Relaxed surfaces of Ga2Te3 (Cc)

Miller indices refer to the conventional cell with roughly a = 7.3 Å, b = 12.8 Å, c = 7.3 Å, beta = 108.7°. A slab's termination, or an adsorbate's site, needn't be the most stable one. Unless it was free, the lattice is the bulk crystal's, which may come from another functional.

A (010) slab (12 Ga and 18 Te atoms), relaxed in r2SCAN+rVV10:
30
Lattice="7.1124 0 0 -2.3162 6.7338 0 0 0 30.8949" pbc="T T F"
Te 2.485 1.065 6.707
Te 4.62 4.256 6.941
Ga -1.952 6.674 7.455
Te 1.292 4.307 8.865
Ga 3.41 0.247 8.997
Ga -1.222 3.58 9.095
Te 5.961 0.947 9.335
Ga 2.327 3.38 11.134
Te 2.256 0.839 11.22
Te 4.715 4.539 11.271
Te 1.168 4.537 13.233
Te 5.771 0.833 13.322
Ga 5.905 3.377 13.348
Te 2.438 0.914 15.282
Ga 2.305 3.564 15.422
Ga 7.019 0.197 15.473
Te 4.836 4.281 15.613
Ga 3.507 0.01 17.547
Te 1.057 4.2 17.573
Te 5.882 1.17 17.662
Te 2.317 1.172 19.624
Te 4.654 4.205 19.675
Ga 7.041 0.014 19.761
Te 1.247 4.314 21.56
Ga 3.493 0.213 21.8
Ga 5.808 3.614 21.898
Te 6.006 0.94 22.03
Ga 2.762 3.307 23.44
Te 2.222 0.889 23.954
Te 4.884 4.432 24.188

A (110) slab (12 Ga and 18 Te atoms), relaxed in r2SCAN+rVV10 with the first 13 atoms held:
30
Lattice="7.1124 0 0 -1.1581 7.0423 0 0 0 31.1645" pbc="T T F"
Ga 1.198 0.583 11.463
Te 3.717 0.751 12.206
Te 5.868 6.087 13.044
Te 2.311 4.374 13.977
Ga 3.596 2.211 14.41
Te 6.115 2.744 14.954
Ga 0.077 0.344 15.219
Ga 2.475 5.495 16.248
Te 2.439 0.805 16.309
Te 4.837 6.16 17.227
Ga 5.994 3.803 17.377
Te 1.401 3.97 18.12
Te 4.709 2.264 18.959
Te 3.018 4.279 6.951
Te 4.535 1.161 7.992
Ga 4.423 5.889 8.563
Te -0.038 6.497 8.952
Ga 1.536 4.349 9.106
Ga 4.767 2.317 10.24
Te 3.611 4.636 10.747
Te 0.135 2.937 10.99
Te 1.215 0.557 19.969
Ga 1.193 5.35 20.363
Te 3.787 5.827 20.881
Ga 4.959 3.453 21.211
Ga 1.303 1.536 22.309
Te 0.177 3.962 22.372
Ga 5.227 0.172 23.017
Te 3.705 2.253 23.289
Te 0.234 0.296 24.36

A (13-3) slab (20 Ga and 30 Te atoms), relaxed in r2SCAN+rVV10 with the first 10 atoms held:
50
Lattice="12.3431 0 0 -4.142 11.6774 0 0 0 22.8321" pbc="T T F"
Te 2.647 2.202 11.241
Te 6.984 7.782 11.341
Te 2.689 8.12 11.296
Ga 8.969 0.623 11.354
Ga 4.723 0.752 11.416
Te 11.183 2.043 11.412
Ga 0.737 6.476 11.364
Ga 4.663 6.526 11.37
Te -1.567 7.778 11.374
Te 6.894 2.249 11.592
Te 2.623 1.383 6.08
Te 2.741 7.75 6.454
Te 6.73 2.195 7.003
Te 10.934 2.187 6.988
Te -1.421 8.094 7.024
Te 6.927 8.131 7.081
Ga 0.617 0.796 7.512
Ga 4.618 0.94 7.537
Ga 0.703 6.864 7.648
Ga 4.803 6.905 7.66
Te 8.854 5.214 9.014
Ga 6.939 3.539 9.209
Ga 10.742 3.516 9.219
Te 4.636 10.979 9.166
Te 0.782 4.836 9.274
Te 4.581 4.874 9.281
Ga -1.413 9.36 9.267
Ga 6.677 9.467 9.292
Te 0.824 10.777 9.331
Te -3.455 10.981 9.624
Te 8.69 4.864 13.435
Ga 6.965 9.483 13.424
Ga 2.691 3.498 13.475
Te 4.917 4.986 13.524
Ga -1.485 9.399 13.543
Te 0.873 10.705 13.454
Te 4.591 10.718 13.478
Te -3.406 11.092 13.509
Ga 10.952 3.615 13.573
Te 0.706 5.218 13.717
Ga 8.998 6.803 14.975
Ga 4.834 0.993 15.146
Ga 4.457 7 15.125
Ga 8.958 1.004 15.18
Te 11.142 2.129 15.709
Te 2.729 2.229 15.743
Te -1.201 7.924 15.67
Te 6.824 8.082 15.704
Te 2.659 8.191 16.148
Te 6.883 1.883 16.323

A (010) slab (16 Ga and 24 Te atoms), relaxed in r2SCAN+rVV10 with the first 14 atoms held:
40
Lattice="7.1124 0 0 -2.3162 6.7338 0 0 0 37.0802" pbc="T T F"
Te 2.477 0.919 15.229
Ga -0.042 0.187 15.437
Ga 2.356 3.554 15.458
Te 4.875 4.286 15.666
Ga 3.552 0.004 17.463
Te 5.913 1.182 17.58
Te 1.071 4.207 17.565
Te 2.357 1.182 19.501
Te 4.628 4.207 19.515
Ga 7.108 0.004 19.617
Te 1.319 4.286 21.414
Ga 3.514 0.187 21.643
Ga -1.2 3.554 21.623
Te 6.034 0.919 21.851
Te 2.533 1.059 6.706
Te 4.661 4.256 6.973
Ga -1.907 6.678 7.465
Te 1.335 4.306 8.885
Ga 3.46 0.249 8.997
Ga -1.177 3.582 9.126
Te 6.007 0.948 9.347
Te 2.297 0.836 11.216
Ga 2.37 3.38 11.154
Te 4.757 4.54 11.304
Te 5.81 0.835 13.3
Te 1.213 4.528 13.262
Ga 5.942 3.378 13.387
Ga 2.386 3.378 23.693
Te 2.254 0.835 23.78
Te 4.77 4.528 23.818
Te 1.2 4.54 25.777
Te 5.853 0.836 25.864
Ga 5.926 3.38 25.926
Te 2.451 0.948 27.733
Ga 2.379 3.582 27.954
Ga 7.016 0.249 28.083
Te 4.892 4.306 28.195
Ga 1.649 6.678 29.616
Te 1.105 4.256 30.108
Te 6.089 1.059 30.374
